Relaxed structures: P4/nmm CaHBr(001) on F-43m SiC(100)

5 cells of CaHBr(001) on 8 of SiC(100), with [2-10] along [001]; the film is strained by +1.3% and +1.3% in the plane and −2.1% along its normal. The learned potential PET-MAD placed the film on the substrate, for up to three pairs of terminations. DFT then relaxed up to 6 Å on each side of the interface, with the rest of the substrate held and the rest of the film rigid, and the same atoms of each slab alone.

The interface (30 Br, 72 C, 30 Ca, 30 H and 72 Si atoms), relaxed in r2SCAN+rVV10:
234
Lattice="6.1523 6.1523 0 -6.1523 6.1523 0 0 0 56" pbc="T T F"
Si 1.528 1.548 6.644
Si -1.548 4.625 6.644
Si 4.604 4.625 6.644
Si 1.528 7.701 6.644
C 1.538 2.413 8.287
C -1.538 3.746 8.284
C -1.538 5.489 8.287
C 4.614 5.489 8.287
C -4.614 6.822 8.284
C 1.538 6.822 8.284
C 1.538 8.565 8.287
C -1.538 9.898 8.284
Si 0 0.004 9.224
Si -3.076 3.081 9.224
Si -0.002 3.078 9.224
Si 3.076 3.081 9.224
Si -3.078 6.155 9.224
Si 0 6.157 9.224
Si 3.075 6.155 9.224
Si -0.002 9.231 9.224
C -0.082 1.541 10.33
C -3.158 4.617 10.33
C 0.082 4.617 10.328
C 2.994 4.617 10.33
C -2.994 7.693 10.328
C -0.082 7.693 10.33
C 3.158 7.693 10.328
C 0.082 10.769 10.328
Si 1.538 1.54 11.391
Si -1.539 4.617 11.391
Si 4.614 4.617 11.391
Si 1.538 7.693 11.391
Si -1.538 1.54 11.461
Si -4.615 4.616 11.461
Si 1.538 4.616 11.461
Si -1.538 7.692 11.461
C -1.538 3.093 12.51
C 1.538 3.063 12.511
C -1.539 6.139 12.511
C 4.614 6.139 12.511
C -4.615 6.169 12.51
C 1.538 6.169 12.51
C -1.538 9.245 12.51
C 1.538 9.216 12.511
Si 0 0 13.596
Si -3.076 3.076 13.596
Si 0 3.076 13.596
Si 3.076 3.076 13.596
Si -3.076 6.152 13.596
Si 0 6.152 13.596
Si 3.076 6.152 13.596
Si 0 9.229 13.596
C 0 1.538 14.684
C -3.076 4.614 14.684
C 0 4.614 14.684
C 3.076 4.614 14.684
C -3.076 7.69 14.684
C 0 7.69 14.684
C 3.076 7.69 14.684
C 0 10.767 14.684
Si -1.538 1.538 15.771
Si 1.538 1.538 15.771
Si -4.614 4.614 15.771
Si -1.538 4.614 15.771
Si 1.538 4.614 15.771
Si 4.614 4.614 15.771
Si -1.538 7.69 15.771
Si 1.538 7.69 15.771
C -1.538 3.076 16.859
C 1.538 3.076 16.859
C -4.614 6.152 16.859
C -1.538 6.152 16.859
C 1.538 6.152 16.859
C 4.614 6.152 16.859
C -1.538 9.229 16.859
C 1.538 9.229 16.859
Si 0 0 17.947
Si -3.076 3.076 17.947
Si 0 3.076 17.947
Si 3.076 3.076 17.947
Si -3.076 6.152 17.947
Si 0 6.152 17.947
Si 3.076 6.152 17.947
Si 0 9.229 17.947
C 0 1.538 19.034
C -3.076 4.614 19.034
C 0 4.614 19.034
C 3.076 4.614 19.034
C -3.076 7.69 19.034
C 0 7.69 19.034
C 3.076 7.69 19.034
C 0 10.767 19.034
Si -1.538 1.538 20.122
Si 1.538 1.538 20.122
Si -4.614 4.614 20.122
Si -1.538 4.614 20.122
Si 1.538 4.614 20.122
Si 4.614 4.614 20.122
Si -1.538 7.69 20.122
Si 1.538 7.69 20.122
C -1.53 3.083 21.216
C 1.525 3.06 21.221
C -1.548 6.145 21.216
C 1.543 6.145 21.205
C -4.601 6.169 21.22
C 4.606 6.167 21.201
C -1.532 9.214 21.201
C 1.533 9.236 21.205
Si -0.008 0.045 22.277
Si -3.078 3.104 22.283
Si -0.008 3.069 22.343
Si 0.001 6.128 22.283
Si -3.068 6.161 22.343
Si 3.076 6.162 22.301
Si -3.07 9.185 22.279
Si -0.001 9.221 22.3
C 3.1 4.54 23.317
C -0.027 10.844 23.316
C -3.091 4.598 23.427
C 0.014 4.634 23.425
C 0.021 7.62 23.364
C 3.054 7.764 23.364
C -0.035 1.514 23.462
C -3.043 7.715 23.463
Si 4.614 4.615 24.43
Si 1.537 1.539 24.549
Si -1.538 4.615 24.536
Si 1.626 4.601 24.453
Si 1.537 7.692 24.495
Si 1.448 10.783 24.452
Si -1.429 7.691 24.551
Si 4.504 7.693 24.551
C 2.198 6.149 25.376
C 3.896 6.105 25.417
C 0.878 9.235 25.378
C -0.82 9.279 25.417
C -1.615 3.08 25.642
C 1.619 3.108 25.611
C -4.697 6.123 25.611
C -1.464 6.151 25.642
Si 0.006 3.179 26.251
Si -3.085 6.051 26.252
Si 2.978 5.616 26.936
Si 0.097 9.77 26.936
Br 0.218 4.006 28.777
Br -3.297 5.226 28.778
Br 5.36 6.638 28.908
Br 1.536 7.692 28.898
Br -2.287 8.748 28.908
Ca 2.802 5.221 30.011
Ca 0.271 10.165 30.011
Ca -2.157 2.753 30.182
Ca -0.922 6.48 30.181
Ca 1.537 1.54 30.258
H 4.613 4.616 31.342
H -0.305 2.203 31.45
H 2.126 3.419 31.396
H -1.54 4.616 31.392
H -5.205 5.814 31.396
H 0.923 5.813 31.366
H -2.774 7.03 31.449
H 3.385 7.063 31.395
H -0.313 8.322 31.394
H 2.15 9.572 31.366
Ca 5.223 6.445 32.641
Ca 1.536 7.693 32.622
Ca -2.151 8.941 32.641
Ca 0.315 4.02 32.712
Ca -3.394 5.213 32.712
Br 1.536 1.54 33.937
Br -2.155 2.771 33.937
Br 2.767 5.232 33.937
Br -0.925 6.462 33.937
Br 0.306 10.154 33.937
Br 0.31 4.002 36.54
Br -3.381 5.233 36.54
Br 5.232 6.463 36.54
Br 1.541 7.694 36.54
Br -2.151 8.924 36.54
Ca 1.54 1.541 37.822
Ca -2.151 2.772 37.822
Ca 2.771 5.233 37.822
Ca -0.92 6.463 37.822
Ca 0.31 10.154 37.822
H -0.304 2.153 39.094
H 2.152 3.39 39.094
H -1.54 4.62 39.094
H 0.927 5.845 39.094
H -5.231 5.851 39.094
H -2.765 7.075 39.094
H 3.382 7.082 39.094
H -0.309 8.312 39.094
H 2.157 9.536 39.094
H -1.534 10.766 39.094
Ca 0.306 4.001 40.366
Ca -3.385 5.232 40.366
Ca 5.228 6.462 40.366
Ca 1.536 7.693 40.366
Ca -2.155 8.923 40.366
Br 1.536 1.54 41.649
Br -2.155 2.771 41.649
Br 2.767 5.232 41.649
Br -0.925 6.462 41.649
Br 0.306 10.154 41.649
Br 0.31 4.002 44.252
Br -3.381 5.233 44.252
Br 5.232 6.463 44.252
Br 1.541 7.694 44.252
Br -2.151 8.924 44.252
Ca 1.534 1.543 45.519
Ca -2.158 2.773 45.519
Ca 2.764 5.234 45.519
Ca -0.927 6.465 45.519
Ca 0.303 10.156 45.519
H -0.31 2.156 46.797
H 2.153 3.392 46.796
H -1.538 4.623 46.796
H 4.612 4.617 46.797
H 0.921 5.847 46.797
H -5.23 5.853 46.796
H -2.771 7.078 46.797
H 3.383 7.084 46.796
H -0.308 8.314 46.796
H 2.151 9.539 46.797
Ca 0.306 4.006 48.065
Ca -3.385 5.236 48.065
Ca 5.228 6.467 48.065
Ca 1.537 7.697 48.065
Ca -2.154 8.928 48.065
Br 1.537 1.548 49.4
Br -2.154 2.778 49.4
Br 2.767 5.239 49.4
Br -0.924 6.469 49.4
Br 0.306 10.161 49.4

The strained slab of P4/nmm CaHBr(001) alone (30 Br, 30 Ca and 30 H atoms), relaxed in r2SCAN+rVV10:
90
Lattice="6.1523 6.1523 0 -6.1523 6.1523 0 0 0 34.56" pbc="T T F"
Br 0.305 4.004 6.974
Br -3.385 5.233 6.973
Br 5.228 6.464 6.973
Br 1.536 7.694 6.974
Br -2.155 8.924 6.973
Ca 1.534 1.541 8.305
Ca -2.156 2.772 8.307
Ca 2.766 5.234 8.303
Ca -0.926 6.463 8.304
Ca 0.306 10.156 8.304
H -0.309 2.157 9.577
H 2.152 3.385 9.577
H -1.538 4.614 9.578
H 4.612 4.618 9.576
H -5.231 5.845 9.578
H 0.92 5.847 9.576
H -2.771 7.078 9.576
H 3.382 7.077 9.578
H -0.307 8.308 9.578
H 2.153 9.54 9.578
Ca 0.307 4.001 10.854
Ca -3.384 5.231 10.855
Ca 5.227 6.462 10.855
Ca 1.537 7.692 10.854
Ca -2.155 8.923 10.85
Br -2.154 2.767 12.124
Br 2.768 5.228 12.124
Br -0.923 6.458 12.124
Br -4.614 7.689 12.124
Br 0.307 10.15 12.124
Br 0.312 3.998 14.727
Br -3.38 5.229 14.727
Br 5.234 6.459 14.727
Br 1.542 7.69 14.727
Br -2.149 8.92 14.727
Ca -2.149 2.768 16.009
Ca 2.772 5.229 16.009
Ca -0.919 6.459 16.009
Ca -4.61 7.689 16.009
Ca 0.312 10.15 16.009
H -0.302 2.149 17.281
H 2.153 3.386 17.281
H -1.538 4.617 17.281
H -5.23 5.847 17.281
H 0.928 5.841 17.281
H -2.763 7.071 17.281
H 3.384 7.077 17.281
H -0.308 8.308 17.281
H 2.159 9.532 17.281
H -1.533 10.762 17.281
Ca 0.308 3.997 18.553
Ca -3.384 5.228 18.553
Ca 5.229 6.458 18.553
Ca 1.538 7.689 18.553
Ca -2.154 8.919 18.553
Br -2.154 2.767 19.836
Br 2.768 5.228 19.836
Br -0.923 6.458 19.836
Br -4.614 7.689 19.836
Br 0.307 10.15 19.836
Br 0.312 3.998 22.439
Br -3.38 5.229 22.439
Br 5.234 6.459 22.439
Br 1.542 7.69 22.439
Br -2.149 8.92 22.439
Ca 1.535 1.539 23.706
Ca -2.156 2.769 23.706
Ca 2.765 5.23 23.706
Ca -0.926 6.461 23.706
Ca 0.305 10.152 23.706
H -0.308 2.152 24.984
H 2.155 3.388 24.984
H -1.537 4.619 24.984
H 4.614 4.613 24.984
H -5.228 5.849 24.984
H 0.922 5.843 24.984
H -2.769 7.074 24.984
H 3.385 7.08 24.984
H -0.307 8.31 24.984
H 2.153 9.535 24.984
Ca 0.308 4.002 26.252
Ca -3.383 5.232 26.252
Ca 5.23 6.463 26.252
Ca 1.538 7.693 26.252
Ca -2.153 8.924 26.252
Br 1.538 1.544 27.587
Br -2.153 2.774 27.587
Br 2.769 5.235 27.587
Br -0.922 6.465 27.587
Br 0.308 10.157 27.587

The interface (30 Br, 72 C, 30 Ca, 30 H and 72 Si atoms), relaxed in r2SCAN+rVV10:
234
Lattice="6.1523 6.1523 0 -6.1523 6.1523 0 0 0 56" pbc="T T F"
C -1.54 3.111 7.009
C -4.616 6.187 7.009
C 1.537 6.187 7.009
C -1.539 9.264 7.009
Si -2.813 3.08 8.168
Si -0.267 3.081 8.166
Si -5.89 6.156 8.168
Si -3.343 6.157 8.166
Si 0.263 6.156 8.168
Si 2.809 6.157 8.166
Si -2.814 9.232 8.168
Si -0.267 9.233 8.166
C -0.004 1.541 9.217
C -3.08 4.617 9.217
C 0.003 4.617 9.217
C 3.072 4.617 9.217
C -3.073 7.693 9.217
C -0.004 7.693 9.217
C 3.079 7.693 9.217
C 0.003 10.769 9.217
Si 1.538 1.551 10.315
Si -1.538 4.627 10.315
Si 1.539 4.606 10.318
Si 4.615 4.627 10.315
Si -1.538 7.682 10.318
Si 1.539 7.704 10.315
Si 4.615 7.682 10.318
Si 1.539 10.758 10.318
C -1.54 3.078 11.39
C 1.538 3.078 11.395
C -4.616 6.154 11.39
C -1.538 6.154 11.395
C 1.537 6.154 11.39
C 4.614 6.154 11.395
C -1.54 9.23 11.39
C 1.538 9.23 11.395
Si 0 0 12.487
Si -3.076 3.077 12.487
Si -0.002 3.076 12.486
Si 3.076 3.077 12.487
Si -3.078 6.153 12.486
Si 0 6.153 12.487
Si 3.074 6.153 12.486
Si -0.002 9.229 12.486
C 0 1.538 13.566
C -3.076 4.614 13.566
C 0 4.614 13.566
C 3.076 4.614 13.566
C -3.076 7.69 13.566
C 0 7.69 13.566
C 3.076 7.69 13.566
C 0 10.767 13.566
Si -1.538 1.538 14.653
Si 1.538 1.538 14.653
Si -4.614 4.614 14.653
Si -1.538 4.614 14.653
Si 1.538 4.614 14.653
Si 4.614 4.614 14.653
Si -1.538 7.69 14.653
Si 1.538 7.69 14.653
C -1.538 3.076 15.741
C 1.538 3.076 15.741
C -4.614 6.152 15.741
C -1.538 6.152 15.741
C 1.538 6.152 15.741
C 4.614 6.152 15.741
C -1.538 9.229 15.741
C 1.538 9.229 15.741
Si 0 0 16.828
Si -3.076 3.076 16.828
Si 0 3.076 16.828
Si 3.076 3.076 16.828
Si -3.076 6.152 16.828
Si 0 6.152 16.828
Si 3.076 6.152 16.828
Si 0 9.229 16.828
C 0 1.538 17.916
C -3.076 4.614 17.916
C 0 4.614 17.916
C 3.076 4.614 17.916
C -3.076 7.69 17.916
C 0 7.69 17.916
C 3.076 7.69 17.916
C 0 10.767 17.916
Si -1.538 1.538 19.003
Si 1.538 1.538 19.003
Si -4.614 4.614 19.003
Si -1.538 4.614 19.003
Si 1.538 4.614 19.003
Si 4.614 4.614 19.003
Si -1.538 7.69 19.003
Si 1.538 7.69 19.003
C -1.538 3.076 20.091
C 1.538 3.076 20.091
C -4.614 6.152 20.091
C -1.538 6.152 20.091
C 1.538 6.152 20.091
C 4.614 6.152 20.091
C -1.538 9.229 20.091
C 1.538 9.229 20.091
Si -3.079 3.082 21.181
Si -0.012 3.076 21.176
Si 3.089 6.142 21.182
Si -3.078 6.158 21.18
Si 0.001 6.153 21.179
Si 6.143 6.156 21.191
Si -3.063 9.22 21.173
Si -0.001 9.229 21.187
C -0.029 1.547 22.275
C -3.096 4.625 22.267
C -0.005 4.609 22.254
C 3.124 4.59 22.257
C -3.067 7.694 22.271
C 0.004 7.693 22.27
C 3.08 7.691 22.259
C -0.008 10.768 22.289
Si 1.519 1.574 23.335
Si 1.577 4.567 23.295
Si -1.558 4.655 23.341
Si 1.556 7.659 23.344
Si -4.633 4.646 23.376
Si -1.52 7.674 23.377
Si 4.58 7.718 23.386
Si -1.521 10.727 23.418
C 1.554 6.084 24.337
C 1.574 3.083 24.408
C -4.649 6.205 24.429
C -1.579 3.13 24.452
C 4.55 6.148 24.495
C -1.548 6.157 24.461
C -1.48 9.183 24.546
C 1.566 9.223 24.454
Si -0.034 0.324 25.455
Si 0.03 3.304 25.502
Si -3.094 3.471 25.507
Si 0.045 5.931 25.506
Si 2.967 5.974 25.535
Si 0.118 8.797 25.535
Si -3.112 6.277 25.576
Si -3.08 9.061 25.603
C -0.385 1.77 26.414
C 0.601 7.369 26.507
C 3.161 4.516 26.613
C -3.408 4.807 26.613
Br 2.298 4.644 28.404
Br -0.309 9.833 28.618
Br 1.117 1.187 28.707
Br -1.377 6.028 28.721
Br 3.526 8.363 28.713
Ca -3.867 4.772 29.591
Ca 1.023 7.31 29.702
Ca -0.236 3.521 29.919
Ca 4.762 6.029 29.953
Ca -2.607 8.461 29.979
H 0.517 5.385 31.026
H 1.638 9.112 31.044
H 1.679 3.003 31.111
H -2.055 4.162 31.098
H 4.091 4.194 31.139
H -3.256 6.612 31.119
H 2.843 6.573 31.077
H -0.753 7.879 31.124
H 0.468 11.563 31.103
H -0.789 1.707 31.169
Ca -1.407 6.002 32.324
Ca 3.463 8.487 32.325
Ca 1.071 1.076 32.382
Ca 2.272 4.804 32.446
Ca -0.144 9.723 32.363
Br -0.18 3.559 33.635
Br -3.871 4.789 33.635
Br 4.742 6.02 33.635
Br 1.051 7.25 33.635
Br -2.64 8.481 33.635
Br 1.055 1.099 36.238
Br 2.286 4.79 36.238
Br -1.406 6.021 36.238
Br 3.516 8.482 36.238
Br -0.175 9.712 36.238
Ca -0.176 3.56 37.52
Ca -3.867 4.79 37.52
Ca 4.746 6.021 37.52
Ca 1.055 7.251 37.52
Ca -2.636 8.482 37.52
H -0.795 1.717 38.792
H 1.672 2.941 38.792
H -2.02 4.172 38.792
H 4.127 4.178 38.792
H 0.436 5.409 38.792
H -3.256 6.639 38.792
H 2.902 6.633 38.792
H -0.789 7.863 38.792
H 1.666 9.1 38.792
H 0.441 11.554 38.792
Ca 1.051 1.098 40.064
Ca 2.281 4.789 40.064
Ca -1.41 6.02 40.064
Ca 3.512 8.481 40.064
Ca -0.18 9.711 40.064
Br -0.18 3.559 41.347
Br -3.871 4.789 41.347
Br 4.742 6.02 41.347
Br 1.051 7.25 41.347
Br -2.64 8.481 41.347
Br 1.055 1.099 43.949
Br 2.286 4.79 43.949
Br -1.406 6.021 43.949
Br 3.516 8.482 43.949
Br -0.175 9.712 43.949
Ca -0.182 3.562 45.217
Ca -3.874 4.792 45.217
Ca 4.739 6.022 45.217
Ca 1.048 7.253 45.217
Ca -2.643 8.483 45.217
H -0.793 1.72 46.494
H 1.666 2.944 46.495
H -2.026 4.175 46.495
H 4.128 4.181 46.494
H 0.437 5.411 46.494
H -3.254 6.641 46.494
H 2.896 6.636 46.495
H -0.795 7.866 46.495
H 1.668 9.102 46.494
H 0.435 11.557 46.495
Ca 1.052 1.102 47.763
Ca 2.282 4.794 47.763
Ca -1.409 6.024 47.763
Ca 3.512 8.485 47.763
Ca -0.179 9.716 47.763
Br -0.179 3.566 49.098
Br -3.87 4.796 49.098
Br 4.743 6.027 49.098
Br 1.051 7.257 49.098
Br -2.64 8.488 49.098
